Relaxed point defects in K2Sn2O3 (P41212)

Each is one defect in a periodic cell, named by the atoms that it adds and removes. Nearby atoms may have rearranged, and its site needn't be the most stable one. Unless it was free, the lattice is the bulk crystal's, which may come from another functional.

One O vacancy (K32O47Sn32, charge +2), relaxed in r2SCAN+rVV10:
111
Lattice="11.7852 0 0 0 11.7852 0 0 0 16.582" pbc="T T T"
K 2.859 0.033 0.024
K 8.773 0.036 0.009
K 2.737 5.893 0.028
K 8.971 5.907 0.004
O 11.6 11.6 -0.001
O 5.693 11.681 0.015
Sn 5.988 5.865 1.779
O 7.259 7.389 1.92
O 1.401 1.485 2.022
O 7.308 1.49 2.025
O 7.377 4.437 1.963
Sn 0.069 5.828 2.029
O 1.392 7.373 2.043
Sn 0.079 11.719 2.023
Sn 5.965 11.743 2.046
Sn 2.879 2.881 2.146
Sn 8.779 2.887 2.089
O 1.553 4.432 2.144
Sn 2.885 8.76 2.141
Sn 8.787 8.795 2.099
O 1.57 10.316 2.091
O 7.442 10.32 2.069
O 8.974 2.845 4.107
K 0.072 2.954 4.135
K 5.958 2.964 4.122
O 8.965 8.619 4.116
K 0.077 8.849 4.136
K 5.967 8.885 4.127
O 3.134 2.766 4.163
K 2.901 5.808 4.199
K 8.813 5.812 4.168
O 3.134 8.637 4.159
K 2.93 11.704 4.18
K 8.829 11.728 4.175
Sn 8.891 3.025 6.149
O 7.344 4.353 6.149
Sn 8.889 8.906 6.15
Sn 3.001 3.006 6.191
O 1.45 4.328 6.184
Sn 3.016 8.904 6.184
O 1.466 10.227 6.179
O 7.363 10.252 6.153
O 4.413 10.387 6.247
O 10.308 10.366 6.222
O 4.394 4.502 6.276
O 10.288 4.502 6.254
Sn 0.054 5.821 6.265
Sn 5.936 5.817 6.27
Sn 0.058 11.707 6.264
Sn 5.947 11.725 6.27
O 0.163 0.165 8.29
O 6.083 0.174 8.294
K 5.876 3.005 8.26
K 11.755 3.016 8.263
K 3.006 5.877 8.321
K 8.924 5.883 8.312
O 0.173 6.085 8.285
O 6.096 6.097 8.291
K 5.884 8.925 8.27
K 11.763 8.916 8.274
K 3.016 11.757 8.319
K 8.915 11.764 8.308
Sn 5.82 0.056 10.314
Sn 11.707 0.058 10.316
O 4.5 4.395 10.304
O 10.388 4.413 10.332
Sn 5.818 5.936 10.312
Sn 11.724 5.948 10.31
O 4.501 10.289 10.327
O 4.329 1.452 10.399
O 10.227 1.465 10.404
Sn 3.004 3.002 10.389
Sn 8.903 3.016 10.396
O 4.354 7.344 10.435
O 10.251 7.362 10.428
Sn 3.026 8.891 10.431
Sn 8.905 8.889 10.429
O 10.366 10.307 10.357
K 2.953 0.073 12.446
K 8.85 0.076 12.445
K 5.808 2.903 12.38
K 11.705 2.928 12.397
O 2.765 3.134 12.417
O 8.637 3.133 12.421
K 5.813 8.815 12.408
K 11.727 8.83 12.405
K 2.965 5.958 12.461
K 8.883 5.967 12.454
O 2.841 8.976 12.472
O 8.617 8.964 12.463
O 4.433 1.553 14.435
Sn 2.881 2.879 14.434
Sn 8.762 2.884 14.439
O 7.375 1.39 14.539
O 10.317 1.569 14.486
Sn 11.744 5.966 14.535
O 10.321 7.444 14.507
Sn 2.888 8.778 14.49
Sn 8.796 8.788 14.479
Sn 5.828 0.069 14.552
Sn 11.72 0.079 14.556
O 1.486 1.4 14.559
O 1.493 7.306 14.558
O 4.44 7.378 14.61
O 7.393 7.258 14.666
Sn 5.866 5.987 14.796
K 5.893 2.735 16.552
K 0.034 2.859 16.555
O 11.68 5.694 16.566
K 0.036 8.773 16.569
K 5.907 8.97 16.577

One O vacancy (K32O47Sn32, charge +1, atomic moments summing to 0.5 μB), relaxed in r2SCAN+rVV10:
111
Lattice="11.7852 0 0 0 11.7852 0 0 0 16.582" pbc="T T T"
K 2.858 0.034 0.029
K 8.774 0.028 0.01
K 2.74 5.898 0.028
K 8.95 5.909 0.013
O 11.603 11.604 -0.001
O 5.692 11.675 0.011
Sn 5.969 5.852 1.754
O 7.256 7.384 1.931
O 1.397 1.487 2.029
O 7.306 1.481 2.03
O 7.386 4.43 1.969
Sn 0.066 5.83 2.033
O 1.388 7.377 2.042
Sn 0.07 11.725 2.026
Sn 5.962 11.736 2.044
Sn 2.881 2.883 2.139
Sn 8.774 2.888 2.081
O 1.553 4.434 2.149
Sn 2.882 8.769 2.131
Sn 8.778 8.781 2.095
O 1.56 10.322 2.101
O 7.442 10.317 2.068
O 8.983 2.85 4.101
K 0.075 2.959 4.135
K 5.964 2.987 4.11
O 8.968 8.629 4.115
K 0.076 8.852 4.136
K 5.97 8.865 4.121
O 3.137 2.769 4.158
K 2.919 5.811 4.194
K 8.792 5.81 4.158
O 3.131 8.644 4.152
K 2.932 11.707 4.183
K 8.825 11.725 4.171
Sn 8.896 3.021 6.144
Sn 3.006 3.006 6.188
O 1.453 4.33 6.185
O 7.347 4.346 6.158
Sn 3.015 8.901 6.181
Sn 8.896 8.903 6.15
O 1.468 10.232 6.181
O 7.364 10.249 6.152
O 4.416 10.385 6.247
O 10.309 10.373 6.219
O 4.397 4.501 6.275
O 10.289 4.505 6.258
Sn 0.055 5.826 6.262
Sn 5.941 5.825 6.268
Sn 0.059 11.715 6.261
Sn 5.949 11.725 6.265
O 0.16 0.161 8.29
O 6.081 0.171 8.293
K 5.877 3.013 8.258
K 11.755 3.018 8.262
K 3.013 5.878 8.324
K 8.921 5.883 8.314
O 0.17 6.082 8.287
O 6.087 6.088 8.29
K 5.882 8.921 8.268
K 11.763 8.919 8.274
K 3.018 11.755 8.319
K 8.919 11.762 8.308
Sn 5.826 0.055 10.318
Sn 11.715 0.059 10.319
O 4.499 4.398 10.304
O 10.385 4.415 10.331
Sn 5.824 5.941 10.312
Sn 11.725 5.949 10.315
O 4.503 10.289 10.321
O 4.331 1.454 10.397
O 10.232 1.468 10.401
Sn 3.005 3.006 10.392
Sn 8.902 3.015 10.4
O 4.346 7.347 10.425
O 10.25 7.364 10.429
Sn 3.02 8.896 10.436
Sn 8.904 8.896 10.429
O 10.374 10.308 10.36
K 2.959 0.075 12.447
K 8.853 0.075 12.446
K 5.811 2.921 12.384
K 11.707 2.932 12.395
O 2.767 3.136 12.422
O 8.644 3.131 12.429
K 5.81 8.795 12.419
K 11.724 8.825 12.409
K 2.988 5.965 12.472
K 8.866 5.97 12.461
O 2.847 8.984 12.479
O 8.627 8.967 12.464
O 4.436 1.553 14.429
Sn 2.884 2.881 14.441
Sn 8.77 2.88 14.449
Sn 5.83 0.065 14.547
O 7.378 1.385 14.539
O 10.323 1.559 14.476
Sn 11.737 5.962 14.536
O 10.319 7.443 14.509
Sn 2.888 8.775 14.498
Sn 8.783 8.779 14.484
Sn 11.727 0.07 14.554
O 1.489 1.397 14.553
O 1.484 7.304 14.553
O 4.434 7.39 14.606
O 7.387 7.256 14.653
Sn 5.853 5.97 14.825
K 0.034 2.859 16.55
K 5.899 2.739 16.552
O 11.675 5.693 16.569
K 0.029 8.773 16.568
K 5.911 8.95 16.568

One K vacancy (K31O48Sn32, charge -1), loosely relaxed in r2SCAN+rVV10:
111
Lattice="11.7852 0 0 0 11.7852 0 0 0 16.582" pbc="T T T"
K 8.74 0.012 0.007
K 2.885 5.899 0.023
K 8.769 5.89 0.02
O 11.541 11.66 0.024
Sn 0.108 5.805 2.006
Sn 5.967 5.824 2.016
O 1.439 7.346 1.989
O 7.285 7.377 2.01
Sn 0.01 11.713 2.048
Sn 5.933 11.719 1.985
O 7.259 1.495 2.082
Sn 2.848 2.773 2.08
Sn 8.772 2.86 2.118
O 1.602 4.409 2.057
O 7.472 4.44 2.113
Sn 2.855 8.832 2.097
Sn 8.766 8.782 2.132
O 1.255 1.52 2.221
O 7.426 10.313 2.2
O 1.413 10.251 2.27
O 3.17 2.786 4.122
K 0.068 2.982 4.142
K 5.974 2.968 4.104
K 2.951 5.795 4.114
O 3.153 8.649 4.131
K 0.063 8.809 4.131
K 5.967 8.853 4.112
K 2.906 11.703 4.133
O 9.03 2.783 4.153
K 8.842 5.802 4.156
O 9.014 8.625 4.164
K 8.806 11.714 4.174
Sn 3.033 3.009 6.141
Sn 8.915 3.009 6.178
O 1.477 4.337 6.175
O 7.365 4.337 6.193
Sn 3.02 8.898 6.151
Sn 8.906 8.897 6.185
O 1.457 10.214 6.183
O 7.354 10.223 6.203
O 4.42 4.508 6.26
O 10.309 4.502 6.285
Sn 0.076 5.825 6.271
Sn 5.967 5.832 6.255
O 4.401 10.404 6.26
O 10.298 10.39 6.274
Sn 0.063 11.714 6.256
Sn 5.954 11.719 6.267
O 0.188 0.179 8.287
O 6.071 0.193 8.294
K 0.012 3.019 8.267
K 5.881 3.025 8.265
K 3.036 5.875 8.3
K 8.924 5.875 8.32
O 0.206 6.084 8.295
O 6.091 6.1 8.281
K 5.871 8.929 8.273
K 11.781 8.918 8.266
K 3.026 11.776 8.317
K 8.918 11.766 8.321
Sn 5.822 0.075 10.325
Sn 11.727 0.059 10.315
O 4.518 4.409 10.259
O 10.413 4.401 10.291
Sn 5.832 5.962 10.307
Sn 11.729 5.952 10.321
O 4.509 10.303 10.319
O 10.403 10.292 10.321
O 4.324 1.469 10.409
O 10.235 1.459 10.384
Sn 8.915 3.016 10.404
O 10.231 7.348 10.403
O 4.336 7.36 10.389
Sn 3.01 8.917 10.419
Sn 8.908 8.901 10.412
Sn 3.012 3.039 10.453
K 5.832 2.947 12.411
K 11.73 2.921 12.435
O 8.691 3.163 12.425
K 5.808 8.82 12.419
K 11.713 8.823 12.429
O 2.774 9.016 12.443
O 8.66 9.007 12.437
K 2.95 0.085 12.508
K 8.863 0.062 12.453
O 2.841 3.231 12.473
K 2.975 6.006 12.493
K 8.866 5.972 12.479
O 7.358 1.353 14.431
O 1.397 1.501 14.384
O 10.296 1.463 14.406
O 4.468 1.599 14.391
Sn 8.773 2.816 14.444
Sn 5.78 0.049 14.545
Sn 2.888 2.869 14.507
O 10.323 7.449 14.482
O 4.435 7.452 14.486
Sn 2.883 8.799 14.49
Sn 8.775 8.776 14.472
Sn -0.001 0.047 14.595
Sn 5.835 5.959 14.553
Sn 11.732 5.962 14.556
O 1.485 7.295 14.569
O 7.385 7.284 14.567
K 5.879 2.818 16.54
O 5.946 11.605 16.548
K 0.017 2.812 16.557
O 5.719 5.682 16.574
O 11.588 5.679 16.572
K 0.032 8.796 16.573
K 5.884 8.784 16.563

One Sn vacancy (K32O48Sn31, charge -2), loosely relaxed in r2SCAN+rVV10:
111
Lattice="11.7852 0 0 0 11.7852 0 0 0 16.582" pbc="T T T"
O 5.731 5.708 0.019
K 8.78 5.895 0.033
O 5.68 11.623 0.01
K 0.019 2.478 0.14
K 2.843 5.858 0.071
K 0.097 8.965 0.19
K 2.371 11.732 0.232
O 7.293 1.479 2.037
Sn 0.059 5.765 2.034
Sn 5.939 11.729 2.026
O 1.583 1.55 2.123
Sn 2.973 2.918 2.149
Sn 8.78 2.88 2.102
O 7.473 4.434 2.139
Sn 5.955 5.824 2.051
O 1.378 7.288 2.088
O 7.297 7.373 2.055
Sn 8.773 8.775 2.089
O 1.757 10.107 2.139
O 7.453 10.33 2.089
O 1.582 4.445 2.19
Sn 2.987 8.599 2.167
K 0.181 2.861 4.019
K 0.17 8.962 3.972
K 2.733 11.726 3.95
O 9.057 2.743 4.135
K 5.995 2.964 4.113
O 9.053 8.705 4.12
K 5.96 8.853 4.113
K 8.835 11.704 4.119
O 3.263 2.852 4.222
K 2.955 5.758 4.189
K 8.844 5.827 4.157
O 3.207 8.483 4.252
Sn 8.928 8.92 6.142
Sn 3.062 3.017 6.214
Sn 8.944 3.011 6.157
O 1.472 4.319 6.226
O 7.37 4.32 6.186
Sn 0.089 5.826 6.237
Sn 3.023 8.902 6.215
O 1.448 10.218 6.17
O 7.36 10.234 6.16
O 10.278 10.446 6.241
Sn 0.076 11.729 6.242
Sn 5.948 11.728 6.247
O 10.297 4.533 6.277
Sn 5.984 5.833 6.294
O 4.415 10.405 6.279
O 4.421 4.546 6.406
K 11.774 8.929 8.236
K 8.919 0 8.303
O 0.172 0.201 8.265
O 6.084 0.187 8.289
K 5.902 3.025 8.273
K 11.778 3.032 8.257
K 3.015 5.908 8.334
K 8.95 5.902 8.302
O 0.172 6.105 8.275
O 6.149 6.114 8.32
K 5.89 8.936 8.263
K 3.018 11.774 8.301
Sn 5.811 0.078 10.314
Sn 11.724 0.078 10.31
O 4.521 4.415 10.28
O 10.407 4.418 10.313
Sn 5.835 5.971 10.335
Sn 11.728 5.97 10.303
O 4.501 10.302 10.309
O 10.402 10.306 10.281
O 4.311 1.47 10.384
O 10.215 1.468 10.404
Sn 3.003 3.045 10.406
Sn 8.899 3.035 10.377
O 4.332 7.364 10.407
O 10.23 7.363 10.41
Sn 3.001 8.916 10.427
Sn 8.908 8.92 10.417
K 8.788 0.097 12.44
K 5.768 2.952 12.414
K 11.719 2.969 12.417
O 2.787 3.192 12.426
O 8.554 3.184 12.377
K 5.807 8.834 12.434
K 11.702 8.812 12.437
O 8.661 9.02 12.44
K 2.931 0.083 12.486
K 2.958 5.992 12.504
K 8.868 5.988 12.49
O 2.768 9.013 12.454
O 10.268 1.638 14.296
Sn 11.634 0.066 14.359
O 1.441 1.406 14.446
O 4.425 1.597 14.404
Sn 8.711 2.9 14.416
O 7.342 1.372 14.515
Sn 2.83 2.871 14.471
O 4.437 7.464 14.468
O 10.316 7.464 14.51
Sn 2.874 8.786 14.502
Sn 8.771 8.785 14.488
Sn 5.764 0.069 14.573
Sn 5.825 5.962 14.578
Sn 11.725 5.966 14.592
O 1.501 7.282 14.589
O 7.38 7.279 14.552
O 11.439 11.506 16.271
K 5.884 2.858 16.546
K 8.816 0.027 16.578
O 11.604 5.605 16.58
K 5.891 8.769 16.569

One interstitial O atom (K32O49Sn32, charge -2), loosely relaxed in r2SCAN+rVV10:
113
Lattice="11.7852 0 0 0 11.7852 0 0 0 16.582" pbc="T T T"
K 0.059 2.938 0.044
K 8.745 5.85 0.032
K 2.967 0.08 0.103
K 5.841 2.761 0.11
K 2.804 5.861 0.106
K 5.993 8.768 0.064
K 8.743 11.754 0.067
O 4.428 1.406 2.019
O 1.408 1.505 2.006
Sn 5.95 5.8 2.027
Sn 11.711 5.928 2.025
O 1.41 7.369 2.026
O 7.669 10.192 1.96
Sn 0.094 11.755 2.017
O 7.415 1.331 2.115
Sn 8.774 2.827 2.099
Sn 2.929 2.926 2.058
O 7.362 4.317 2.067
O 7.372 7.26 2.057
Sn 8.911 8.649 2.085
Sn 2.895 8.772 2.085
O 1.552 10.31 2.073
Sn 5.9 11.678 2.077
O 1.222 4.43 2.221
K 3.033 0.034 4
K 5.886 2.861 3.99
K 6.065 8.849 4.014
O 9.091 2.836 4.123
K 0.119 2.946 4.099
O 3.03 2.916 4.143
K 2.854 5.771 4.081
K 8.786 5.775 4.138
O 3.148 8.641 4.115
K 0.113 8.868 4.082
K 8.805 11.64 4.051
O 9.08 8.613 4.158
Sn 8.89 3.001 6.136
Sn 3.052 8.918 6.122
Sn 3.006 3.028 6.153
O 7.324 4.314 6.158
Sn 5.943 5.824 6.229
Sn 8.944 8.898 6.157
O 1.495 10.246 6.165
O 7.392 10.237 6.158
Sn 0.094 11.731 6.226
Sn 5.985 11.727 6.207
O 1.446 4.347 6.297
O 4.375 4.54 6.316
Sn 0.035 5.821 6.271
O 4.44 10.405 6.258
O 10.343 10.392 6.251
O 10.269 4.502 6.371
K 5.871 3.026 8.222
K 5.899 8.933 8.209
K 0.014 8.954 8.237
O 0.202 0.189 8.271
O 6.098 0.194 8.258
K 11.763 3.026 8.267
K 3.005 5.896 8.295
K 8.907 5.902 8.323
O 6.086 6.104 8.267
O 0.148 6.157 8.294
K 3.053 11.776 8.27
K 8.933 11.768 8.273
Sn 5.85 0.072 10.28
Sn 11.74 0.088 10.295
O 4.526 4.405 10.3
O 10.415 4.429 10.343
Sn 5.831 5.97 10.288
Sn 11.725 5.994 10.316
O 4.54 10.293 10.281
O 10.421 10.317 10.317
O 4.347 1.462 10.392
O 10.241 1.485 10.372
Sn 3.023 3.02 10.399
Sn 8.913 3.039 10.406
O 4.321 7.353 10.392
O 10.218 7.373 10.438
Sn 3.022 8.931 10.406
Sn 8.909 8.938 10.402
K 5.822 2.926 12.423
K 11.729 2.955 12.419
O 2.792 3.125 12.423
O 8.656 3.134 12.427
K 5.823 8.837 12.4
K 11.731 8.871 12.407
O 2.791 9.055 12.433
O 8.635 9.056 12.419
K 2.989 0.1 12.49
K 8.883 0.097 12.467
K 2.985 5.973 12.473
K 8.859 5.972 12.466
O 10.369 1.608 14.426
O 4.478 7.483 14.413
O 10.371 7.507 14.369
O 7.424 1.356 14.525
O 4.46 1.571 14.456
Sn 2.913 2.903 14.476
Sn 8.774 2.876 14.471
Sn 11.731 5.981 14.53
O 7.428 7.243 14.535
O 1.529 7.274 14.525
Sn 2.91 8.781 14.474
Sn 8.78 8.776 14.451
Sn 5.851 0.05 14.571
Sn 11.748 0.098 14.566
O 1.52 1.411 14.552
Sn 5.835 5.957 14.563
O 11.567 5.76 16.536
K 0.056 8.781 16.547
O 5.703 5.742 16.576
O 5.832 11.521 16.565
O 11.589 11.615 16.572

One interstitial O atom (K32O49Sn32, charge -1, atomic moments summing to 0.7 μB), relaxed in r2SCAN+rVV10:
113
Lattice="11.7852 0 0 0 11.7852 0 0 0 16.582" pbc="T T T"
K 0.049 2.901 0.007
K 8.754 5.865 0.025
K 5.96 8.746 0.009
K 8.77 11.758 0.032
K 2.955 0.061 0.082
K 5.862 2.788 0.067
K 2.852 5.874 0.065
O 4.429 1.402 2.026
O 1.386 1.502 2.02
Sn 5.947 5.799 2.016
Sn 0.009 5.882 2.018
O 1.43 7.363 2.01
O 7.544 10.238 2.012
Sn 0.079 11.737 2.019
Sn 5.963 11.711 1.994
O 7.439 1.349 2.074
Sn 2.893 2.889 2.116
Sn 8.794 2.86 2.095
O 7.377 4.338 2.072
O 7.346 7.285 2.06
Sn 8.84 8.701 2.092
Sn 2.9 8.78 2.095
O 1.549 10.308 2.083
O 1.374 4.409 2.173
K 5.902 2.878 4.011
K 3.018 0.004 4.052
O 9.081 2.83 4.119
K 0.099 2.974 4.115
K 2.884 5.795 4.143
K 8.795 5.787 4.146
O 3.141 8.649 4.122
O 9.063 8.638 4.136
K 0.106 8.864 4.095
K 6.015 8.851 4.06
K 8.821 11.684 4.091
O 3.027 2.9 4.161
Sn 8.888 3.007 6.141
O 7.315 4.309 6.142
Sn 3.036 8.915 6.14
O 7.381 10.235 6.149
Sn 3.003 3.026 6.18
Sn 5.94 5.823 6.235
Sn 8.935 8.905 6.15
O 1.487 10.245 6.16
O 4.431 10.4 6.249
O 10.332 10.395 6.244
Sn 0.087 11.733 6.231
Sn 5.975 11.724 6.222
O 1.44 4.337 6.291
O 4.37 4.537 6.319
O 10.262 4.511 6.347
Sn 0.038 5.822 6.279
K 5.878 3.026 8.238
K 5.901 8.926 8.222
K 0.007 8.955 8.248
O 0.198 0.191 8.269
O 6.097 0.196 8.258
K 11.752 3.027 8.276
K 3.005 5.902 8.311
K 8.909 5.903 8.329
O 6.093 6.099 8.266
O 0.15 6.153 8.295
K 3.044 11.776 8.285
K 8.935 11.775 8.284
Sn 5.847 0.073 10.284
Sn 11.738 0.088 10.295
O 4.523 4.406 10.302
O 10.412 4.43 10.341
Sn 5.832 5.968 10.289
Sn 11.724 5.99 10.319
O 4.538 10.295 10.282
O 10.418 10.319 10.322
O 4.345 1.464 10.393
O 10.243 1.486 10.374
Sn 3.023 3.022 10.407
Sn 8.913 3.038 10.406
O 4.327 7.356 10.387
O 10.222 7.373 10.437
Sn 3.023 8.929 10.403
Sn 8.912 8.936 10.406
K 5.829 2.936 12.411
K 11.726 2.953 12.413
O 2.791 3.133 12.435
O 8.664 3.138 12.429
K 5.824 8.833 12.391
K 11.728 8.862 12.406
O 2.791 9.047 12.432
O 8.64 9.051 12.425
K 2.986 0.091 12.476
K 8.886 0.094 12.454
K 2.985 5.977 12.462
K 8.864 5.972 12.461
O 10.366 1.592 14.435
O 4.474 7.475 14.427
O 10.369 7.488 14.395
Sn 5.856 0.051 14.529
O 7.422 1.356 14.515
O 4.465 1.565 14.453
Sn 2.911 2.887 14.472
Sn 8.779 2.875 14.464
Sn 5.839 5.952 14.548
Sn 11.737 5.972 14.537
O 7.426 7.239 14.538
O 1.526 7.272 14.535
Sn 2.908 8.779 14.466
Sn 8.782 8.768 14.451
Sn 11.748 0.083 14.56
O 1.52 1.397 14.557
K 0.046 8.772 16.542
O 5.837 11.515 16.532
O 5.709 5.727 16.568
O 11.584 5.746 16.555
O 11.596 11.611 16.575

One interstitial K atom (K33O48Sn32, charge +1), loosely relaxed in r2SCAN+rVV10:
113
Lattice="11.7852 0 0 0 11.7852 0 0 0 16.582" pbc="T T T"
K 11.74 2.889 0.001
O 5.794 11.47 0.017
K 4.358 1.765 0.706
O 1.892 1.39 1.711
Sn 0.282 0.082 1.983
O 6.862 1.668 1.997
O 7.51 4.55 2.026
Sn 5.969 5.938 2.02
Sn 11.64 5.956 2.038
O 7.207 7.579 1.994
O 1.569 7.093 2.14
Sn 2.88 8.678 2.144
Sn 8.885 8.753 2.13
O 1.457 10.179 2.086
O 7.939 10.573 2.082
Sn 6.165 11.516 2.082
Sn 8.603 2.808 2.172
Sn 2.468 3.274 2.395
O 0.643 4.121 2.449
O 8.791 2.723 4.197
K 5.8 3.028 4.163
K 8.767 5.806 4.219
O 9.028 8.647 4.167
O 3.158 8.678 4.158
K 6 8.821 4.209
K 0.095 8.87 4.164
K 2.995 11.658 4.158
O 2.737 2.63 4.304
K 2.86 5.933 4.325
K 8.998 11.69 4.299
K 11.599 2.822 4.484
Sn 8.754 2.999 6.235
O 7.265 4.364 6.182
O 4.332 4.509 6.165
Sn 3.064 8.896 6.197
Sn 8.915 8.87 6.197
O 1.548 10.25 6.188
O 7.442 10.292 6.18
Sn 2.917 3.026 6.295
O 1.391 4.365 6.336
O 10.215 4.442 6.309
Sn 11.74 5.815 6.293
Sn 5.874 5.851 6.275
O 4.489 10.344 6.281
O 10.392 10.272 6.32
Sn 0.1 11.668 6.327
Sn 5.989 11.73 6.255
O 0.262 0.14 8.337
O 6.104 0.193 8.278
K 5.829 3.026 8.275
K 11.723 2.988 8.305
K 2.948 5.89 8.338
O 0.07 6.143 8.295
O 6.015 6.07 8.292
K 0.013 8.906 8.294
K 5.915 8.921 8.278
K 8.936 11.741 8.311
K 3.08 11.771 8.312
K 8.854 5.888 8.353
Sn 11.733 0.042 10.347
Sn 5.879 0.058 10.299
O 10.258 1.469 10.349
Sn 8.897 2.992 10.349
O 4.428 4.432 10.283
O 10.363 4.41 10.309
Sn 5.802 5.941 10.312
Sn 11.685 5.955 10.315
Sn 3.026 8.909 10.343
O 4.516 10.319 10.332
O 10.4 10.29 10.299
O 4.416 1.488 10.4
Sn 3.018 2.971 10.416
O 4.355 7.371 10.411
Sn 8.899 8.912 10.403
O 10.197 7.343 10.465
K 11.778 2.947 12.286
K 3.056 0.008 12.385
K 8.889 0.083 12.426
K 5.832 2.96 12.384
O 8.645 3.061 12.37
K 2.938 5.924 12.383
K 8.825 5.965 12.442
K 11.678 8.799 12.388
K 5.828 8.868 12.374
O 2.698 9.01 12.353
O 8.672 9.066 12.425
O 2.866 3.078 12.461
O 4.415 7.439 14.316
O 10.52 1.629 14.36
Sn 8.935 2.898 14.363
O 1.478 7.164 14.433
Sn 2.815 8.691 14.351
Sn 8.77 8.811 14.441
Sn 11.78 0.026 14.503
O 1.704 1.128 14.46
Sn 2.843 2.822 14.47
Sn 11.659 5.919 14.537
Sn 5.827 6.004 14.503
O 7.355 7.336 14.479
O 10.308 7.464 14.512
Sn 5.924 0.149 14.587
O 7.548 1.389 14.627
O 4.612 1.76 14.676
K 6.451 3.3 16.309
K 2.742 11.312 16.44
K 8.946 0.042 16.543
K 2.847 5.925 16.537
K 5.856 8.734 16.452
K 0.021 8.751 16.54
O 11.677 5.703 16.576
O 5.693 5.855 16.562
K 8.775 6.014 16.562
O 11.703 11.624 16.559

One interstitial Sn atom (K32O48Sn33, charge +2), loosely relaxed in r2SCAN+rVV10:
113
Lattice="11.7852 0 0 0 11.7852 0 0 0 16.582" pbc="T T T"
K 0.062 2.985 0.027
O 5.688 5.727 0.013
O 11.597 5.77 0.004
K 5.934 8.717 0.034
K 2.818 5.783 0.051
K 8.706 5.946 0.073
K 11.623 8.736 0.064
O 0.023 11.735 0.209
K 8.781 11.763 0.152
Sn 2.132 0.041 0.746
Sn 5.868 11.713 1.842
Sn 5.93 5.796 2.045
Sn 11.776 5.855 2.034
O 1.329 7.401 2.048
O 7.183 1.475 2.077
Sn 8.718 2.826 2.146
O 7.445 4.416 2.079
O 7.24 7.356 2.085
O 1.278 1.403 2.153
Sn 2.841 2.927 2.206
O 1.462 4.414 2.159
Sn 2.779 8.8 2.173
Sn 8.689 8.79 2.184
O 7.328 10.311 2.191
Sn 11.47 0.007 2.339
O 1.317 10.441 2.27
O 3.095 2.781 4.187
O 8.963 2.754 4.168
K 5.947 2.948 4.172
K 0.001 3.06 4.229
K 2.908 5.83 4.229
K 8.775 5.811 4.189
O 8.956 8.642 4.188
O 3.053 8.679 4.167
K 5.893 8.849 4.151
K 11.761 8.787 4.205
K 2.944 11.723 4.316
K 8.579 11.72 4.264
Sn 2.974 3.024 6.234
Sn 8.875 3.033 6.199
O 1.462 4.388 6.206
O 7.346 4.381 6.19
O 10.3 4.494 6.244
Sn 2.932 8.884 6.212
Sn 8.846 8.903 6.214
O 1.379 10.202 6.167
O 7.26 10.18 6.193
O 10.206 10.437 6.237
Sn 0 11.712 6.205
O 4.4 4.465 6.322
Sn 5.911 5.837 6.273
Sn 0.034 5.858 6.282
O 4.314 10.377 6.331
Sn 5.879 11.682 6.302
O 0.153 0.225 8.214
K 8.877 0.027 8.299
O 6.065 0.127 8.306
K 5.875 3.016 8.275
K 11.743 3.069 8.271
K 3.003 5.913 8.348
K 8.884 5.916 8.302
O 0.164 6.115 8.293
O 6.026 6.113 8.292
K 5.802 8.922 8.307
K 11.723 8.936 8.277
K 2.991 11.762 8.333
Sn 11.703 0.103 10.232
Sn 5.839 0.061 10.327
O 4.398 1.518 10.319
O 10.276 1.555 10.327
O 10.329 4.492 10.295
Sn 5.839 5.979 10.311
Sn 11.684 6.015 10.313
O 10.329 10.386 10.302
Sn 3.025 3.008 10.372
Sn 8.893 3.058 10.397
O 4.478 4.443 10.358
O 10.215 7.44 10.367
Sn 8.854 8.963 10.399
O 4.426 10.361 10.427
O 4.371 7.401 10.476
Sn 2.992 8.9 10.535
K 2.92 0.144 12.172
K 5.909 3.037 12.301
K 11.746 3.024 12.261
K 3.046 5.765 12.304
K 11.638 8.885 12.337
K 9.037 0.142 12.38
O 2.728 2.932 12.427
O 8.709 3.064 12.442
K 8.8 6.038 12.405
O 8.677 9.057 12.441
K 5.811 8.863 12.464
O 2.766 9.089 12.591
O 4.727 1.541 14.245
O 1.564 6.579 14.218
Sn 6.384 0.267 14.411
Sn 3.052 2.723 14.442
O 10.629 1.771 14.477
Sn 9.029 3.102 14.461
Sn 11.499 5.806 14.521
O 10.429 7.562 14.456
Sn 2.506 8.324 14.495
Sn 8.787 8.806 14.461
Sn 11.774 0.115 14.609
Sn 5.775 6.032 14.571
O 7.382 7.31 14.572
O 4.409 7.58 14.597
O 1.796 1.063 14.797
O 7.703 1.654 14.93
K 3.749 10.977 14.895
O 5.97 11.512 16.368
K 5.933 2.917 16.561
